Relaxed surfaces of ZnGa5Ni6 (P-6m2)

Miller indices refer to the conventional cell with roughly a = 4.9 Å, c = 8.0 Å. A slab's termination, or an adsorbate's site, needn't be the most stable one. Unless it was free, the lattice is the bulk crystal's, which may come from another functional.

A (0001) slab (10 Ga, 12 Ni and 2 Zn atoms), relaxed in r2SCAN with the first 12 atoms held:
24
Lattice="4.9049 0 0 -2.4525 4.2478 0 0 0 27.9879" pbc="T T F"
Ga 2.452 1.416 5.747
Zn 0 2.832 5.721
Ga 0 0 7.67
Ni -1.221 2.127 7.746
Ni 1.221 2.127 7.746
Ni 0 4.242 7.746
Ga 2.452 1.416 9.733
Ga 0 2.832 9.733
Ni 2.452 0.001 11.713
Ni 1.227 2.124 11.713
Ni 3.678 2.124 11.713
Ga 0 0 11.762
Ga 2.452 1.416 13.73
Zn 0 2.832 13.72
Ga 0 0 15.708
Ni -1.224 2.125 15.744
Ni 1.224 2.125 15.744
Ni 0 4.246 15.744
Ga 2.452 1.416 17.727
Ga 0 2.832 17.734
Ni 2.452 0.001 19.641
Ni 1.227 2.124 19.641
Ni 3.678 2.124 19.641
Ga 0 0 19.879

A (0001) slab with H added as an adsorbate (30 Ga, 1 H, 36 Ni and 6 Zn atoms), relaxed in r2SCAN with the first 36 atoms held:
73
Lattice="0 8.4956 0 -7.3574 4.2478 0 0 0 27.9879" pbc="T T F"
Ga -2.452 1.416 5.747
Zn -4.905 2.832 5.721
Zn 0 2.832 5.721
Ga -4.905 5.664 5.747
Ga 0 5.664 5.747
Zn -2.452 7.08 5.721
Ga 0 0 7.67
Ni -3.684 2.127 7.746
Ni -1.221 2.127 7.746
Ni -4.905 4.242 7.746
Ga -2.452 4.248 7.67
Ni 0 4.242 7.746
Ni -6.136 6.375 7.746
Ni -3.674 6.375 7.746
Ni -1.231 6.375 7.746
Ga -4.905 8.496 7.67
Ni -2.452 8.49 7.746
Ni -6.126 10.622 7.746
Ga -2.452 1.416 9.733
Ga -4.905 2.832 9.733
Ga 0 2.832 9.733
Ga -4.905 5.664 9.733
Ga 0 5.664 9.733
Ga -2.452 7.08 9.733
Ni -3.678 2.124 11.713
Ni -1.227 2.124 11.713
Ni -4.905 4.248 11.713
Ni 0 4.248 11.713
Ni -6.131 6.371 11.713
Ni -3.679 6.371 11.713
Ni -1.226 6.371 11.713
Ni -2.452 8.496 11.713
Ni -6.132 10.619 11.713
Ga 0 0 11.762
Ga -2.452 4.248 11.762
Ga -4.905 8.496 11.762
Ga -2.452 1.416 13.731
Zn -4.905 2.837 13.72
Ga -4.905 5.664 13.731
Ga 0 5.664 13.731
Zn -7.353 7.077 13.72
Zn -2.457 7.077 13.72
Ni -3.683 2.127 15.739
Ni -1.222 2.126 15.739
Ni -4.905 4.249 15.748
Ga -2.451 4.247 15.707
Ni 0 4.243 15.739
Ni -6.131 6.371 15.748
Ni -3.679 6.371 15.748
Ni -1.231 6.374 15.739
Ga -4.905 8.497 15.707
Ni -2.453 8.491 15.739
Ga -0.001 8.495 15.707
Ni -6.127 10.622 15.739
Ga -2.452 1.416 17.712
Ga -4.905 2.851 17.735
Ga -4.905 5.664 17.745
Ga 0 5.664 17.712
Ga -7.341 7.07 17.735
Ga -2.469 7.07 17.735
Ni -3.676 2.128 19.62
Ni -1.224 2.119 19.62
Ni -1.229 6.367 19.62
Ni -7.352 8.496 19.62
Ni -2.458 8.496 19.62
Ni -6.134 10.624 19.62
Ni -4.905 4.241 19.7
Ni -6.137 6.375 19.7
Ni -3.673 6.375 19.7
Ga -2.437 4.239 19.863
Ga -4.905 8.514 19.863
Ga -0.016 8.486 19.863
H -4.905 5.664 20.584

A (0001) slab with H added as an adsorbate (30 Ga, 1 H, 36 Ni and 6 Zn atoms), relaxed in r2SCAN with the first 36 atoms held:
73
Lattice="0 8.4956 0 -7.3574 4.2478 0 0 0 27.9879" pbc="T T F"
Ga 0 0 5.613
Ga -2.452 4.248 5.613
Ga -4.905 8.496 5.613
Ni -3.678 2.124 5.85
Ni -1.227 2.124 5.85
Ni -4.905 4.248 5.85
Ni 0 4.248 5.85
Ni -6.131 6.371 5.85
Ni -3.679 6.371 5.85
Ni -1.226 6.371 5.85
Ni -2.452 8.496 5.85
Ni -6.132 10.619 5.85
Ga -2.452 1.416 7.764
Ga -4.905 2.832 7.76
Ga 0 2.832 7.76
Ga -4.905 5.664 7.764
Ga 0 5.664 7.764
Ga -2.452 7.08 7.76
Ga 0 0 9.799
Ni -3.678 2.124 9.75
Ni -1.227 2.124 9.75
Ni -4.905 4.248 9.75
Ga -2.452 4.248 9.799
Ni 0 4.248 9.75
Ni -6.131 6.371 9.75
Ni -3.679 6.371 9.75
Ni -1.226 6.371 9.75
Ga -4.905 8.496 9.799
Ni -2.452 8.496 9.75
Ni -6.132 10.619 9.75
Ga -2.452 1.416 11.762
Zn -4.905 2.832 11.762
Zn 0 2.832 11.762
Ga -4.905 5.664 11.762
Ga 0 5.664 11.762
Zn -2.452 7.08 11.762
Ga 0 0.002 13.719
Ga -2.456 4.247 13.725
Ga -4.901 8.495 13.725
Ni -1.233 2.127 13.77
Ni -4.913 4.252 13.781
Ni 0 4.254 13.775
Ni -6.124 6.375 13.77
Ni -3.682 6.368 13.779
Ni -1.223 6.367 13.769
Ni -2.445 8.5 13.781
Ni -6.134 10.615 13.769
Ni -3.675 10.615 13.779
Ga 0 2.811 15.732
Ga -2.451 7.072 15.749
Ga -4.906 11.32 15.749
Ga -2.45 1.423 15.775
Ga -4.907 5.671 15.775
Ga 0 5.691 15.754
Ni -4.896 4.239 17.722
Ni 0 4.245 17.667
Ni -2.461 8.487 17.722
Ga 0 0.002 17.791
Ni -3.684 2.133 17.752
Ni -1.212 2.137 17.76
Ga -2.448 4.246 17.832
Ni -6.146 6.385 17.76
Ni -3.674 6.38 17.752
Ni -1.23 6.352 17.752
Ga -4.909 8.494 17.832
Ni -6.127 10.6 17.752
Ga -4.917 5.633 19.719
Ga -2.44 9.881 19.719
Zn 0 2.898 19.766
Ga 0 5.789 19.785
Zn -2.391 7.108 19.762
Zn -4.966 11.356 19.762
H 0 4.33 20.744

A (0001) slab with Cl added as an adsorbate (1 Cl, 30 Ga, 36 Ni and 6 Zn atoms), relaxed in r2SCAN with the first 36 atoms held:
73
Lattice="0 8.4956 0 -7.3574 4.2478 0 0 0 27.9879" pbc="T T F"
Ga 0 0 5.613
Ga -2.452 4.248 5.613
Ga -4.905 8.496 5.613
Ni -3.678 2.124 5.85
Ni -1.227 2.124 5.85
Ni -4.905 4.248 5.85
Ni 0 4.248 5.85
Ni -6.131 6.371 5.85
Ni -3.679 6.371 5.85
Ni -1.226 6.371 5.85
Ni -2.452 8.496 5.85
Ni -6.132 10.619 5.85
Ga -2.452 1.416 7.764
Ga -4.905 2.832 7.76
Ga 0 2.832 7.76
Ga -4.905 5.664 7.764
Ga 0 5.664 7.764
Ga -2.452 7.08 7.76
Ga 0 0 9.799
Ni -3.678 2.124 9.75
Ni -1.227 2.124 9.75
Ni -4.905 4.248 9.75
Ga -2.452 4.248 9.799
Ni 0 4.248 9.75
Ni -6.131 6.371 9.75
Ni -3.679 6.371 9.75
Ni -1.226 6.371 9.75
Ga -4.905 8.496 9.799
Ni -2.452 8.496 9.75
Ni -6.132 10.619 9.75
Ga -2.452 1.416 11.762
Zn -4.905 2.832 11.762
Zn 0 2.832 11.762
Ga -4.905 5.664 11.762
Ga 0 5.664 11.762
Zn -2.452 7.08 11.762
Ga -2.45 4.246 13.721
Ga -4.901 8.5 13.724
Ga -0.001 8.49 13.725
Ni -3.666 2.13 13.777
Ni -1.22 2.115 13.774
Ni -4.91 4.257 13.771
Ni -6.127 6.369 13.785
Ni -3.689 6.371 13.771
Ni -1.226 6.358 13.777
Ni -7.347 8.495 13.774
Ni -2.452 8.502 13.769
Ni -6.137 10.616 13.769
Ga -4.915 2.838 15.733
Ga -2.462 7.086 15.733
Ga -2.433 1.414 15.769
Ga -0.007 2.837 15.758
Ga -4.9 5.661 15.773
Ga -7.346 9.897 15.769
Ni -4.923 4.246 17.745
Ni -3.686 6.389 17.745
Ni -1.231 6.387 17.688
Ni -2.45 8.484 17.73
Ni -6.119 10.624 17.73
Ni -3.694 10.616 17.688
Ga -0.001 0.009 17.839
Ni -1.216 2.128 17.774
Ga -2.445 4.244 17.753
Ni -6.13 6.371 17.756
Ni -7.356 8.486 17.774
Ga -4.913 8.493 17.839
Ga -0.023 5.761 19.703
Ga -2.548 9.883 19.702
Zn -4.857 2.804 19.758
Zn -0.104 2.892 19.782
Ga -4.583 5.478 19.8
Zn -2.404 7.055 19.758
Cl -6.154 6.386 21.48

A (0001) slab with Cl added as an adsorbate (1 Cl, 30 Ga, 36 Ni and 6 Zn atoms), relaxed in r2SCAN with the first 36 atoms held:
73
Lattice="0 8.4956 0 -7.3574 4.2478 0 0 0 27.9879" pbc="T T F"
Ga -2.452 1.416 5.747
Zn -4.905 2.832 5.721
Zn 0 2.832 5.721
Ga -4.905 5.664 5.747
Ga 0 5.664 5.747
Zn -2.452 7.08 5.721
Ga 0 0 7.67
Ni -3.684 2.127 7.746
Ni -1.221 2.127 7.746
Ni -4.905 4.242 7.746
Ga -2.452 4.248 7.67
Ni 0 4.242 7.746
Ni -6.136 6.375 7.746
Ni -3.674 6.375 7.746
Ni -1.231 6.375 7.746
Ga -4.905 8.496 7.67
Ni -2.452 8.49 7.746
Ni -6.126 10.622 7.746
Ga -2.452 1.416 9.733
Ga -4.905 2.832 9.733
Ga 0 2.832 9.733
Ga -4.905 5.664 9.733
Ga 0 5.664 9.733
Ga -2.452 7.08 9.733
Ni -3.678 2.124 11.713
Ni -1.227 2.124 11.713
Ni -4.905 4.248 11.713
Ni 0 4.248 11.713
Ni -6.131 6.371 11.713
Ni -3.679 6.371 11.713
Ni -1.226 6.371 11.713
Ni -2.452 8.496 11.713
Ni -6.132 10.619 11.713
Ga 0 0 11.762
Ga -2.452 4.248 11.762
Ga -4.905 8.496 11.762
Ga -2.452 1.416 13.723
Zn -4.908 2.834 13.718
Ga -4.905 5.664 13.739
Ga 0 5.664 13.739
Zn -7.354 7.081 13.718
Zn -2.452 7.076 13.718
Ni -3.674 2.121 15.736
Ni -1.231 2.121 15.736
Ga -7.354 4.246 15.701
Ni -4.902 4.238 15.744
Ni -0.003 4.238 15.744
Ga -2.452 4.252 15.701
Ni -6.141 6.374 15.744
Ni -3.672 6.379 15.744
Ni -1.233 6.379 15.744
Ga -4.908 8.494 15.701
Ni -2.452 8.501 15.736
Ni -6.122 10.622 15.744
Ga -4.863 2.808 17.737
Ga -0.042 2.808 17.737
Ga -4.905 5.664 17.702
Ga 0 5.664 17.702
Ga -2.452 7.128 17.737
Ga -2.452 1.416 17.76
Ni -4.896 4.254 19.613
Ni -0.009 4.254 19.613
Ni -6.13 6.36 19.613
Ni -3.689 6.377 19.613
Ni -1.216 6.377 19.613
Ni -6.132 10.608 19.613
Ni -3.696 2.134 19.708
Ni -1.209 2.134 19.708
Ni -2.452 8.476 19.708
Ga -7.32 4.226 19.78
Ga -2.452 4.291 19.78
Ga -4.942 8.474 19.78
Cl -2.452 1.416 21.523

A (0001) slab (30 Ga, 36 Ni and 6 Zn atoms), relaxed in r2SCAN with the first 36 atoms held:
72
Lattice="0 8.4956 0 -7.3574 4.2478 0 0 0 27.9879" pbc="T T F"
Ga 0 0 5.613
Ga -2.452 4.248 5.613
Ga -4.905 8.496 5.613
Ni -3.678 2.124 5.85
Ni -1.227 2.124 5.85
Ni -4.905 4.248 5.85
Ni 0 4.248 5.85
Ni -6.131 6.371 5.85
Ni -3.679 6.371 5.85
Ni -1.226 6.371 5.85
Ni -2.452 8.496 5.85
Ni -6.132 10.619 5.85
Ga -2.452 1.416 7.764
Ga -4.905 2.832 7.76
Ga 0 2.832 7.76
Ga -4.905 5.664 7.764
Ga 0 5.664 7.764
Ga -2.452 7.08 7.76
Ga 0 0 9.799
Ni -3.678 2.124 9.75
Ni -1.227 2.124 9.75
Ni -4.905 4.248 9.75
Ga -2.452 4.248 9.799
Ni 0 4.248 9.75
Ni -6.131 6.371 9.75
Ni -3.679 6.371 9.75
Ni -1.226 6.371 9.75
Ga -4.905 8.496 9.799
Ni -2.452 8.496 9.75
Ni -6.132 10.619 9.75
Ga -2.452 1.416 11.762
Zn -4.905 2.832 11.762
Zn 0 2.832 11.762
Ga -4.905 5.664 11.762
Ga 0 5.664 11.762
Zn -2.452 7.08 11.762
Ga 0 0.002 13.724
Ga -2.452 4.25 13.724
Ga -4.905 8.497 13.724
Ni -3.674 2.122 13.775
Ni -1.231 2.122 13.775
Ni -4.905 4.255 13.775
Ni 0 4.255 13.776
Ni -6.126 6.37 13.775
Ni -3.684 6.37 13.775
Ni -1.221 6.371 13.777
Ni -2.453 8.503 13.775
Ni -6.136 10.619 13.777
Ga -4.904 2.836 15.741
Ga 0 2.836 15.743
Ga -2.453 7.084 15.741
Ga -2.451 1.417 15.771
Ga -4.906 5.665 15.771
Ga 0 5.664 15.772
Ni -3.686 2.132 17.74
Ni -1.221 2.132 17.741
Ni -4.906 4.244 17.742
Ni 0 4.244 17.749
Ni -6.136 6.38 17.741
Ni -3.671 6.38 17.74
Ni -1.234 6.381 17.741
Ni -2.452 8.491 17.742
Ni -6.124 10.628 17.741
Ga 0 0.005 17.821
Ga -2.453 4.252 17.824
Ga -4.905 8.5 17.824
Ga -2.456 1.419 19.742
Ga -4.901 5.667 19.742
Ga 0 5.678 19.737
Zn -4.896 2.838 19.769
Zn 0 2.816 19.767
Zn -2.461 7.086 19.769
